Relaxed structures from a DFT study of interstitial H in amorphous In-Ga-Zn oxide (In:Ga:Zn = 3:1:1)

They can include metastable forms and reference structures, such as a clean host or a free molecule. Learned potentials proposed many of the starting structures, and made any amorphous part.

A periodic cell (Ga14HIn42O98Zn14, charge +1), relaxed in HSE06:
169
Lattice="13.011 0 0 0 13.011 0 0 0 13.011" pbc="T T T"
Zn 1.071 8.146 0.099
O 5.095 9.79 0.147
O 12.572 9.401 0.429
In 6.131 0.859 0.504
In 1.357 2.915 0.558
In 8.555 11.323 0.665
In 11.141 3.394 0.838
O 2.57 4.688 0.785
Ga 3.672 10.85 0.845
Zn 6.511 8.64 0.911
O 12.334 12.837 0.882
In 4.355 3.556 1.066
O 6.162 5.088 1.12
In 0.482 11.177 1.107
H 11.012 11.753 1.168
Zn 10.877 8.855 1.273
In 7.582 3.509 1.379
O 2.302 11.993 1.409
O 9.453 4.578 1.526
O 10.14 1.673 1.621
O 10.469 11.062 1.618
O 4.899 12.344 1.618
O 7.954 9.621 1.717
O 7.671 12.875 1.752
O 5.83 2.389 1.877
O 1.389 7.587 1.902
O 12.834 2.696 1.975
O 2.702 2.227 2.11
Zn 11.807 0.909 2.35
O 5.725 7.731 2.517
O 3.389 9.775 2.534
In 2.253 5.897 2.551
In 3.264 0.285 2.696
Ga 5.737 5.925 2.744
Zn 8.904 1.123 2.978
O 4.09 5.029 3.006
O 10.575 8.779 3.15
O 0.125 10.535 3.091
O 8.048 3.049 3.314
In 6.324 12.236 3.298
In 1.615 9.027 3.443
Ga 4.796 9.057 3.409
O 1.254 4.588 3.725
In 8.166 8.945 3.728
In 10.975 10.77 3.72
In 1.307 2.576 3.784
In 9.778 4.137 3.903
O 11.402 5.346 3.884
O 6.123 10.258 3.906
O 8.71 6.878 3.989
O 11.802 12.822 3.98
Zn 10.645 7.115 4.072
O 4.735 0.273 4.192
O 1.732 0.461 4.26
O 6.211 5.333 4.404
O 8.989 10.787 4.358
O 7.798 0.302 4.467
O 10.046 2.133 4.546
O 1.735 7.194 4.565
In 0.553 11.827 4.875
In 4.486 4.302 5.021
In 0.163 5.724 5.044
O 4.303 8.613 5.123
In 7.725 2.275 5.232
O 3.127 2.616 5.273
O 1.486 10.017 5.337
O 0.074 2.442 5.58
In 11.392 1.074 5.675
Ga 4.458 1.283 5.651
O 8.622 4.237 5.742
In 7.624 6.223 5.679
O 11.923 7.365 5.704
O 7.282 8.419 5.723
Ga 8.367 11.861 5.715
O 11.777 10.669 5.788
O 5.712 2.647 5.981
In 5.667 9.852 6.12
In 2.976 7.543 6.291
O 6.618 11.743 6.332
O 3.622 5.513 6.423
In 12.997 9.039 6.417
In 1.694 1.331 6.529
O 9.882 12.743 6.485
O 0.147 12.94 6.792
O 0.726 5.14 6.935
O 3.542 0.423 7.014
O 10.949 4.774 7.123
O 8.933 10.539 7.247
O 8.059 2.07 7.306
Ga 9.484 3.655 7.322
O 8.985 6.784 7.337
Ga 10.688 11.016 7.286
O 6.54 5.417 7.374
O 10.824 2.207 7.51
In 12.55 3.542 7.542
In 11.065 6.746 7.524
O 1.365 8.027 7.544
O 4.055 10.397 7.629
In 8.251 8.693 7.681
In 2.516 4.548 7.91
O 11.295 9.08 7.862
In 6.465 3.361 8.011
O 4.266 7.538 8.032
O 1.469 2.699 8.127
O 6.415 9.5 8.165
In 9.457 0.781 8.332
Zn 6.726 11.462 8.252
Ga 3.656 12.075 8.316
Ga 5.09 5.953 8.415
O 4.516 4.148 8.712
Zn 0.03 12.587 8.783
O 8.511 4.073 8.869
Ga 4.632 9.128 8.926
O 11.006 11.996 8.867
O 1.984 12.012 9.155
In 8.081 6.001 9.344
O 8.054 12.496 9.255
O 5.239 12.239 9.368
O 11.876 6.888 9.504
O 2.234 5.717 9.614
In 1.447 7.676 9.586
Ga 11.539 8.732 9.642
O 12.391 3.73 9.674
O 8.828 7.901 9.665
O 6.118 6.315 9.912
O 6.324 2.472 9.981
Zn 6.575 0.568 10.104
O 2.979 9.01 10.121
O 12.758 0.906 10.19
O 3.253 1.855 10.205
O 0.196 9.339 10.202
O 9.472 1.702 10.251
In 1.251 2.398 10.262
Zn 11.258 2.327 10.366
In 9.454 11.603 10.506
O 5.382 9.241 10.629
Ga 4.651 2.878 10.761
Zn 8.184 3.127 10.848
O 10.497 9.764 10.782
In 1.983 10.771 10.854
In 12.594 5.362 10.981
In 5.711 11.085 11.429
O 8.122 5.064 11.459
In 8.655 8.597 11.576
O 1.153 3.97 11.695
In 2.705 5.511 11.73
O 0.978 6.852 11.654
Zn 12.121 10.177 11.744
O 7.927 10.491 11.748
Zn 3.24 0.599 11.814
O 4.565 4.402 11.788
O 0.338 11.657 11.847
Ga 3.989 8.731 11.851
O 3.666 11.748 11.897
O 6.652 12.816 11.868
In 6.022 5.964 11.974
Ga 12.749 0.452 12.151
O 1.427 1.289 12.301
O 11.526 1.974 12.299
O 4.127 6.981 12.28
O 9.864 12.368 12.329
O 4.537 1.916 12.527
O 11.223 4.959 12.462
Zn 9.593 1.21 12.664
O 7.945 2.31 12.726
O 7.367 7.374 12.712
O 2.449 9.563 12.706
In 9.376 5.92 12.924
O 10.111 7.816 12.866

A periodic cell (Ga14HIn42O98Zn14, charge +1), relaxed in r2SCAN:
169
Lattice="13.011 0 0 0 13.011 0 0 0 13.011" pbc="T T T"
Zn 1.061 8.162 0.122
O 5.119 9.768 0.186
In 1.344 2.895 0.442
In 6.135 0.847 0.468
O 12.554 9.411 0.481
O 2.553 4.686 0.718
In 8.839 11.354 0.787
In 11.152 3.364 0.885
Zn 6.589 8.687 0.918
Ga 3.622 10.802 0.858
O 12.813 0.291 1.044
In 4.335 3.535 1.024
O 6.185 5.09 1.106
In 0.244 11.298 1.236
In 7.578 3.488 1.338
Zn 10.92 8.763 1.315
O 10.054 1.635 1.545
O 9.451 4.569 1.542
O 2.232 11.832 1.532
O 4.856 12.338 1.575
O 8.098 9.596 1.697
O 7.682 12.862 1.724
O 10.707 11.336 1.781
O 5.812 2.366 1.859
O 12.938 3.184 1.905
O 1.305 7.554 1.928
O 2.665 2.224 2.044
Zn 11.293 0.292 2.158
In 2.179 5.825 2.478
O 3.415 9.625 2.487
O 5.931 7.732 2.584
In 3.192 0.28 2.663
Ga 5.77 5.907 2.741
O 4.093 5.061 2.917
Zn 8.838 1.196 2.963
O 10.503 8.709 3.16
O 0.094 10.469 3.187
In 6.291 12.237 3.241
O 7.965 3.108 3.312
Ga 4.833 8.997 3.385
In 1.634 9.036 3.463
In 1.105 2.582 3.616
In 8.198 8.829 3.685
In 10.925 10.71 3.783
In 9.673 4.284 3.886
O 1.515 4.572 3.948
O 11.465 5.316 3.879
O 6.134 10.241 3.852
O 8.775 6.666 4.018
O 11.731 12.787 4.022
Zn 10.703 7.078 4.12
O 4.683 0.22 4.179
O 1.654 0.514 4.232
O 7.775 0.296 4.433
O 6.136 5.342 4.445
O 8.937 10.696 4.419
O 9.96 2.2 4.524
O 1.675 7.253 4.638
In 4.367 4.277 4.932
In 0.511 11.847 4.885
In 0.179 5.693 5.072
O 4.307 8.624 5.125
In 7.725 2.277 5.235
O 3.144 2.575 5.256
O 1.564 10.096 5.414
O 0.006 2.515 5.521
In 11.332 1.118 5.615
Ga 4.473 1.261 5.638
In 7.583 6.18 5.727
O 11.926 7.367 5.728
O 7.331 8.373 5.694
Ga 8.342 11.887 5.68
O 8.563 4.232 5.789
O 11.762 10.641 5.82
O 5.714 2.631 5.979
In 5.76 9.832 6.011
In 2.991 7.477 6.286
O 6.583 11.761 6.304
In 1.669 1.379 6.396
In 0.018 9.037 6.408
O 3.663 5.478 6.461
O 9.855 12.729 6.467
O 0.127 12.985 6.78
O 3.505 0.437 7.004
O 0.716 5.222 7.022
O 10.933 4.792 7.054
O 8.061 2.041 7.322
Ga 9.484 3.656 7.332
H 3.016 10.226 7.268
O 8.876 10.553 7.323
Ga 10.652 10.996 7.298
O 8.969 6.783 7.37
O 10.813 2.21 7.497
In 12.533 3.557 7.519
O 6.533 5.43 7.47
In 11.06 6.753 7.557
O 1.461 8.165 7.583
In 8.214 8.691 7.728
O 3.87 10.483 7.664
In 2.509 4.526 7.923
O 11.299 9.089 7.888
In 6.454 3.338 7.976
O 4.321 7.573 7.982
O 1.455 2.689 8.074
O 6.304 9.559 8.089
Zn 6.753 11.5 8.217
In 9.475 0.769 8.341
Ga 5.023 5.938 8.472
Ga 3.605 12.307 8.458
Zn 12.997 12.637 8.744
O 4.505 4.098 8.765
O 8.546 4.066 8.896
O 10.987 12.008 8.862
Ga 4.647 9.093 8.978
O 1.939 12.062 9.229
In 8.016 5.996 9.343
O 5.233 12.235 9.332
O 8.037 12.503 9.265
O 11.938 6.928 9.515
O 12.349 3.767 9.629
O 2.44 5.827 9.569
In 1.456 7.698 9.611
O 8.733 7.926 9.691
Ga 11.592 8.774 9.664
O 6.351 2.477 9.952
O 6.049 6.37 9.95
Zn 6.547 0.583 10.067
O 3.344 1.747 10.074
O 3.029 9.04 10.119
O 12.732 0.921 10.161
In 1.312 2.327 10.186
O 9.489 1.679 10.293
O 0.229 9.394 10.269
Zn 11.269 2.364 10.359
In 9.454 11.628 10.53
Ga 4.65 2.901 10.673
O 5.456 9.233 10.652
Zn 8.179 3.138 10.809
O 10.496 9.763 10.788
In 1.935 10.781 10.93
In 12.582 5.352 10.991
O 1.216 3.971 11.55
O 8.081 5.058 11.456
In 5.788 11.058 11.524
In 8.694 8.623 11.62
In 2.739 5.529 11.7
O 0.99 6.859 11.652
Zn 3.317 0.569 11.757
O 4.578 4.39 11.77
Zn 12.049 10.218 11.825
O 6.667 12.842 11.811
Ga 4.024 8.723 11.863
O 8.001 10.54 11.852
O 3.679 11.717 11.916
In 6.04 5.961 12.011
O 0.262 11.686 11.954
O 1.515 1.298 12.149
Ga 12.784 0.506 12.169
O 11.561 2.005 12.287
O 4.153 6.985 12.339
O 10.046 12.395 12.319
O 11.181 4.913 12.427
Zn 9.578 1.238 12.527
O 4.546 1.915 12.464
O 7.916 2.302 12.671
O 2.469 9.519 12.697
O 7.417 7.372 12.752
In 9.371 5.908 12.917
O 10.188 7.791 12.854

A periodic cell (Ga14HIn42O98Zn14, charge +1), relaxed in HSE06:
169
Lattice="13.011 0 0 0 13.011 0 0 0 13.011" pbc="T T T"
Zn 1.072 8.159 0.13
O 5.11 9.775 0.191
In 1.37 2.909 0.448
In 6.136 0.849 0.475
O 12.563 9.417 0.481
O 2.592 4.682 0.716
In 8.821 11.34 0.798
In 11.164 3.334 0.862
Zn 6.581 8.674 0.936
Ga 3.622 10.808 0.863
O 12.802 0.246 1.025
In 4.356 3.535 1.024
O 6.18 5.084 1.109
In 0.277 11.284 1.225
In 7.589 3.501 1.341
Zn 10.929 8.762 1.317
O 9.474 4.547 1.522
O 2.243 11.852 1.518
O 10.067 1.625 1.56
O 4.853 12.356 1.584
O 8.083 9.594 1.718
O 7.662 12.845 1.728
O 5.834 2.376 1.843
O 10.671 11.326 1.799
O 12.94 3.143 1.883
O 1.352 7.553 1.938
O 2.668 2.228 2.052
Zn 11.296 0.26 2.15
In 2.198 5.816 2.463
O 3.403 9.659 2.515
O 5.85 7.726 2.564
In 3.184 0.287 2.666
Ga 5.755 5.907 2.738
Zn 8.816 1.171 2.948
O 4.087 5.056 2.946
O 10.548 8.715 3.168
O 0.115 10.484 3.176
In 6.269 12.242 3.249
O 7.997 3.09 3.305
Ga 4.818 9.01 3.399
In 1.631 9.041 3.473
In 1.103 2.591 3.615
In 8.217 8.858 3.703
In 10.946 10.705 3.787
In 9.733 4.184 3.892
O 1.443 4.593 3.892
O 11.434 5.308 3.92
O 6.127 10.249 3.855
O 8.741 6.767 4.017
O 11.739 12.775 4.035
Zn 10.673 7.073 4.131
O 4.673 0.24 4.175
O 1.652 0.526 4.231
O 7.756 0.293 4.438
O 6.156 5.339 4.43
O 8.964 10.695 4.438
O 9.96 2.151 4.541
O 1.653 7.284 4.664
In 0.515 11.854 4.888
In 4.403 4.289 4.955
In 0.179 5.716 5.069
O 4.303 8.643 5.144
In 7.733 2.273 5.234
O 3.149 2.605 5.259
O 1.538 10.104 5.416
O 0.001 2.507 5.512
In 11.344 1.096 5.631
Ga 4.459 1.281 5.63
In 7.604 6.184 5.706
O 11.918 7.361 5.744
O 7.323 8.38 5.716
Ga 8.347 11.888 5.678
O 8.602 4.235 5.762
O 11.763 10.636 5.831
O 5.724 2.628 5.973
In 5.777 9.825 6.01
In 2.987 7.492 6.291
O 6.598 11.739 6.303
In 1.665 1.401 6.392
O 3.635 5.495 6.433
In 0.013 9.03 6.408
O 9.847 12.725 6.481
O 0.138 12.997 6.774
O 3.492 0.449 6.99
O 0.712 5.196 6.992
O 10.926 4.791 7.136
O 8.066 2.059 7.314
Ga 9.478 3.651 7.335
H 3.009 10.225 7.267
O 8.881 10.535 7.342
Ga 10.649 10.986 7.305
O 6.532 5.422 7.418
O 8.964 6.793 7.378
O 10.815 2.205 7.494
In 12.532 3.558 7.524
In 11.049 6.76 7.563
O 1.453 8.163 7.585
In 8.197 8.689 7.734
O 3.855 10.482 7.667
In 2.506 4.545 7.91
O 11.311 9.082 7.893
In 6.455 3.351 7.975
O 4.298 7.56 8.007
O 1.462 2.706 8.068
O 6.289 9.554 8.09
Zn 6.751 11.496 8.22
In 9.469 0.769 8.341
Ga 5.058 5.942 8.445
Ga 3.6 12.306 8.433
O 4.505 4.128 8.729
Zn 13.004 12.638 8.742
O 8.51 4.075 8.881
O 10.982 12.004 8.864
Ga 4.633 9.099 8.975
O 1.948 12.053 9.224
O 5.227 12.256 9.298
O 8.046 12.499 9.274
In 8.045 6 9.351
O 11.912 6.919 9.522
O 12.385 3.752 9.64
O 2.357 5.801 9.572
In 1.461 7.702 9.61
O 8.719 7.932 9.696
Ga 11.593 8.766 9.666
O 6.339 2.477 9.939
O 6.083 6.342 9.929
Zn 6.537 0.574 10.064
O 3.331 1.787 10.093
O 3.016 9.042 10.119
O 12.764 0.925 10.163
In 1.31 2.356 10.187
O 9.492 1.698 10.268
O 0.229 9.377 10.268
Zn 11.285 2.345 10.355
In 9.447 11.604 10.531
O 5.428 9.26 10.65
Ga 4.659 2.901 10.69
Zn 8.175 3.138 10.808
O 10.501 9.754 10.794
In 1.949 10.785 10.922
In 12.607 5.349 10.982
O 8.112 5.074 11.456
O 1.226 3.977 11.571
In 8.682 8.61 11.625
In 5.783 11.052 11.55
In 2.743 5.527 11.687
O 0.996 6.855 11.656
Zn 3.314 0.583 11.76
O 4.589 4.403 11.754
Zn 12.071 10.211 11.813
O 6.629 12.842 11.815
Ga 4.017 8.732 11.863
O 7.992 10.521 11.856
O 0.281 11.682 11.935
O 3.678 11.724 11.908
In 6.043 5.971 11.993
Ga 12.809 0.503 12.165
O 1.516 1.319 12.16
O 11.548 1.972 12.282
O 4.152 6.986 12.29
O 9.99 12.377 12.319
O 11.22 4.902 12.425
Zn 9.575 1.226 12.534
O 4.555 1.928 12.473
O 7.926 2.313 12.68
O 7.384 7.385 12.733
O 2.473 9.528 12.697
In 9.416 5.881 12.905
O 10.154 7.78 12.874

A periodic cell (Ga14HIn42O98Zn14, charge +1), relaxed in r2SCAN:
169
Lattice="13.011 0 0 0 13.011 0 0 0 13.011" pbc="T T T"
Zn 1.044 8.186 0.102
O 5.123 9.769 0.189
In 1.335 2.932 0.449
In 6.145 0.862 0.479
O 12.549 9.448 0.455
O 2.544 4.715 0.732
In 8.822 11.37 0.685
In 11.138 3.316 0.859
Zn 6.608 8.706 0.919
Ga 3.619 10.782 0.853
O 12.808 0.278 1.026
In 4.326 3.566 1.027
O 6.179 5.091 1.109
In 0.273 11.299 1.222
In 7.581 3.497 1.305
Zn 10.934 8.81 1.326
O 10.043 1.588 1.49
O 9.468 4.545 1.544
O 2.249 11.859 1.5
O 4.844 12.368 1.57
O 8.068 9.674 1.722
O 7.681 12.85 1.721
O 5.8 2.386 1.843
O 10.653 11.345 1.777
O 12.915 3.156 1.903
O 1.306 7.591 1.914
O 2.668 2.227 2.024
Zn 11.283 0.265 2.139
In 2.198 5.88 2.498
O 3.432 9.662 2.51
O 5.945 7.748 2.577
In 3.188 0.285 2.68
Ga 5.79 5.927 2.747
Zn 8.818 1.194 2.906
O 4.104 5.087 2.918
O 10.501 8.737 3.164
O 0.093 10.488 3.176
In 6.258 12.219 3.202
O 7.981 3.103 3.276
Ga 4.852 9.004 3.395
In 1.638 9.046 3.462
In 1.109 2.595 3.607
In 8.174 8.877 3.716
In 10.921 10.717 3.788
In 9.711 4.242 3.867
O 1.49 4.587 3.912
O 11.448 5.333 3.876
O 6.146 10.254 3.898
O 8.735 6.76 4.021
O 11.714 12.781 4.025
Zn 10.672 7.093 4.118
O 4.673 0.197 4.213
O 1.647 0.514 4.225
O 7.725 0.341 4.385
O 6.163 5.345 4.443
O 9.95 2.161 4.518
O 1.723 7.242 4.609
O 8.99 10.651 4.602
In 4.382 4.296 4.927
In 0.504 11.844 4.89
In 0.186 5.716 5.054
O 4.367 8.552 5.104
In 7.713 2.329 5.204
O 3.144 2.589 5.194
O 1.558 10.093 5.399
O 0.003 2.522 5.511
In 11.335 1.099 5.626
Ga 4.471 1.29 5.64
Ga 8.314 12.028 5.588
In 7.589 6.223 5.739
O 11.936 7.368 5.699
O 8.591 4.263 5.752
O 7.346 8.427 5.783
O 11.749 10.642 5.852
O 5.716 2.656 5.967
In 5.72 9.844 6.089
In 3.032 7.495 6.292
In 1.675 1.396 6.37
In 0.029 9.034 6.413
O 6.692 11.727 6.37
O 3.67 5.471 6.463
O 9.81 12.663 6.514
O 0.135 13.006 6.757
O 0.716 5.208 6.997
O 3.533 0.581 7.085
O 10.937 4.796 7.077
H 3.114 10.316 7.214
O 8.084 2.056 7.28
Ga 9.486 3.662 7.306
Ga 10.66 10.999 7.347
O 8.97 6.791 7.378
O 10.819 2.203 7.475
In 12.539 3.556 7.507
O 6.53 5.402 7.467
In 11.066 6.768 7.547
O 4.033 10.32 7.521
O 1.467 8.115 7.559
In 8.209 8.694 7.82
In 2.501 4.548 7.914
O 11.384 9.018 7.884
In 6.473 3.324 7.979
O 4.345 7.533 8.012
O 1.48 2.689 8.08
O 9.061 10.496 8.104
O 6.351 9.595 8.175
Zn 6.699 11.557 8.287
In 9.485 0.795 8.369
Ga 5.036 5.909 8.495
Zn 0.023 12.655 8.743
O 4.49 4.052 8.793
O 11.097 12.07 8.846
O 8.549 4.044 8.88
Ga 4.624 9.119 8.941
Ga 3.59 13.009 8.858
O 1.974 12.171 9.258
O 8.011 12.618 9.283
In 8.035 5.958 9.353
O 5.235 12.373 9.408
O 11.992 6.895 9.514
O 12.393 3.763 9.622
O 2.432 5.816 9.576
In 1.459 7.693 9.593
O 8.797 7.823 9.749
Ga 11.633 8.736 9.674
O 3.385 1.601 10.002
O 6.368 2.499 9.967
O 6.073 6.306 9.969
O 3.012 9.044 10.098
Zn 6.629 0.627 10.196
O 12.753 0.948 10.165
In 1.306 2.341 10.181
O 9.506 1.748 10.301
O 0.255 9.406 10.257
In 9.418 11.437 10.319
Zn 11.291 2.387 10.358
O 5.419 9.231 10.642
Ga 4.662 2.889 10.655
Zn 8.197 3.159 10.833
O 10.535 9.684 10.806
In 1.955 10.784 10.88
In 12.598 5.356 10.985
O 1.25 3.969 11.542
O 8.094 5.037 11.499
In 5.79 11.043 11.511
In 8.72 8.572 11.644
In 2.745 5.547 11.707
O 0.997 6.861 11.656
O 4.561 4.372 11.769
Zn 12.037 10.297 11.803
O 7.98 10.473 11.778
Zn 3.289 0.535 11.945
Ga 4.02 8.722 11.852
O 0.306 11.704 11.934
O 3.684 11.705 11.919
O 6.712 12.789 11.891
In 6.048 5.957 12.029
O 1.534 1.332 12.146
O 10.01 12.307 12.146
Ga 12.802 0.507 12.15
O 11.57 1.981 12.273
O 4.165 6.986 12.338
Zn 9.581 1.159 12.425
O 4.543 1.913 12.42
O 11.196 4.883 12.412
O 7.913 2.266 12.669
O 2.475 9.521 12.69
O 7.425 7.357 12.787
In 9.405 5.896 12.935
O 10.202 7.776 12.909

A periodic cell (Ga14HIn42O98Zn14, charge +1), relaxed in HSE06:
169
Lattice="13.011 0 0 0 13.011 0 0 0 13.011" pbc="T T T"
Zn 1.059 8.178 0.114
O 5.114 9.771 0.201
In 6.15 0.864 0.48
In 1.362 2.939 0.451
O 12.561 9.447 0.461
O 2.582 4.708 0.726
In 8.815 11.355 0.704
In 11.152 3.287 0.839
Zn 6.604 8.689 0.938
Ga 3.617 10.782 0.859
O 12.801 0.235 1.007
In 4.347 3.562 1.015
O 6.174 5.086 1.107
In 0.301 11.285 1.216
In 7.592 3.51 1.307
Zn 10.947 8.794 1.331
O 10.058 1.581 1.51
O 9.49 4.522 1.522
O 2.259 11.872 1.49
O 4.841 12.387 1.578
O 8.059 9.668 1.74
O 7.661 12.833 1.723
O 5.821 2.397 1.821
O 10.626 11.34 1.799
O 12.922 3.114 1.879
O 1.352 7.588 1.927
O 2.674 2.228 2.028
Zn 11.292 0.239 2.136
In 2.215 5.867 2.483
O 3.42 9.691 2.538
O 5.868 7.742 2.557
In 3.18 0.291 2.679
Ga 5.773 5.927 2.742
Zn 8.795 1.172 2.89
O 4.099 5.083 2.945
O 10.551 8.743 3.173
O 0.118 10.501 3.171
In 6.235 12.225 3.208
O 8.01 3.087 3.269
Ga 4.838 9.013 3.41
In 1.638 9.048 3.477
In 1.113 2.604 3.604
In 8.18 8.922 3.737
In 10.944 10.713 3.795
In 9.768 4.148 3.871
O 1.416 4.608 3.854
O 11.415 5.329 3.911
O 6.14 10.26 3.9
O 8.701 6.862 4.032
O 11.727 12.769 4.041
Zn 10.64 7.092 4.131
O 4.66 0.218 4.207
O 1.648 0.528 4.225
O 7.702 0.342 4.39
O 6.181 5.349 4.429
O 9.95 2.118 4.535
O 1.703 7.267 4.636
O 9.011 10.666 4.601
In 4.417 4.314 4.949
In 0.511 11.852 4.896
In 0.182 5.738 5.05
O 4.361 8.564 5.121
In 7.718 2.332 5.201
O 3.145 2.626 5.19
O 1.532 10.098 5.406
O 13.008 2.518 5.5
In 11.348 1.083 5.639
Ga 4.453 1.315 5.627
Ga 8.315 12.034 5.581
O 8.625 4.266 5.727
In 7.606 6.232 5.727
O 11.928 7.361 5.714
O 7.338 8.441 5.817
O 11.748 10.637 5.869
O 5.723 2.657 5.957
In 5.725 9.837 6.098
In 3.026 7.506 6.301
In 1.667 1.424 6.363
O 3.647 5.485 6.445
In 0.022 9.025 6.417
O 6.708 11.701 6.368
O 9.8 12.661 6.524
O 0.146 0.009 6.749
O 0.713 5.18 6.963
O 3.515 0.614 7.072
O 10.929 4.8 7.152
H 3.119 10.311 7.194
O 8.084 2.072 7.27
Ga 9.48 3.661 7.306
O 6.521 5.391 7.414
O 8.96 6.802 7.392
Ga 10.656 11.002 7.355
O 10.818 2.2 7.47
In 12.534 3.561 7.514
O 4.03 10.299 7.509
In 11.053 6.777 7.554
O 1.459 8.107 7.561
In 8.192 8.698 7.837
In 2.495 4.567 7.904
O 11.395 9 7.891
In 6.477 3.337 7.975
O 4.322 7.517 8.041
O 1.482 2.708 8.077
O 9.081 10.472 8.133
O 6.34 9.595 8.188
Zn 6.681 11.565 8.285
In 9.476 0.797 8.366
Ga 5.069 5.908 8.472
Zn 0.026 12.659 8.739
Ga 3.579 0.029 8.845
O 4.49 4.076 8.769
O 11.093 12.075 8.846
O 8.517 4.053 8.864
Ga 4.615 9.119 8.942
O 1.985 12.174 9.255
O 8.021 12.609 9.286
In 8.069 5.961 9.367
O 5.223 12.41 9.367
O 11.964 6.883 9.527
O 12.418 3.751 9.631
O 2.349 5.793 9.579
In 1.463 7.7 9.594
Ga 11.628 8.725 9.678
O 8.783 7.829 9.762
O 6.107 6.274 9.949
O 3.377 1.625 10.002
O 6.358 2.499 9.951
O 3.001 9.05 10.097
Zn 6.617 0.616 10.181
O 12.782 0.951 10.168
In 1.306 2.36 10.18
O 9.508 1.762 10.278
O 0.254 9.389 10.255
In 9.413 11.421 10.323
Zn 11.306 2.368 10.356
O 5.393 9.259 10.645
Ga 4.666 2.891 10.653
Zn 8.189 3.155 10.831
O 10.54 9.679 10.815
In 1.97 10.792 10.872
In 12.623 5.353 10.973
O 8.126 5.048 11.498
O 1.263 3.966 11.555
In 5.795 11.031 11.552
O 4.569 4.381 11.749
In 2.749 5.543 11.692
O 1.004 6.854 11.662
In 8.712 8.563 11.655
Zn 12.067 10.274 11.793
O 7.973 10.457 11.794
Zn 3.294 0.541 11.945
Ga 4.012 8.73 11.853
O 0.324 11.696 11.918
O 3.686 11.706 11.912
O 6.671 12.793 11.886
In 6.05 5.965 12.011
Ga 12.826 0.5 12.147
O 1.538 1.345 12.153
O 9.957 12.294 12.152
O 11.556 1.946 12.268
O 4.165 6.984 12.287
Zn 9.579 1.15 12.424
O 4.549 1.924 12.421
O 11.238 4.868 12.411
O 7.922 2.274 12.679
O 2.48 9.527 12.691
O 7.394 7.367 12.766
In 9.453 5.865 12.919
O 10.171 7.761 12.928
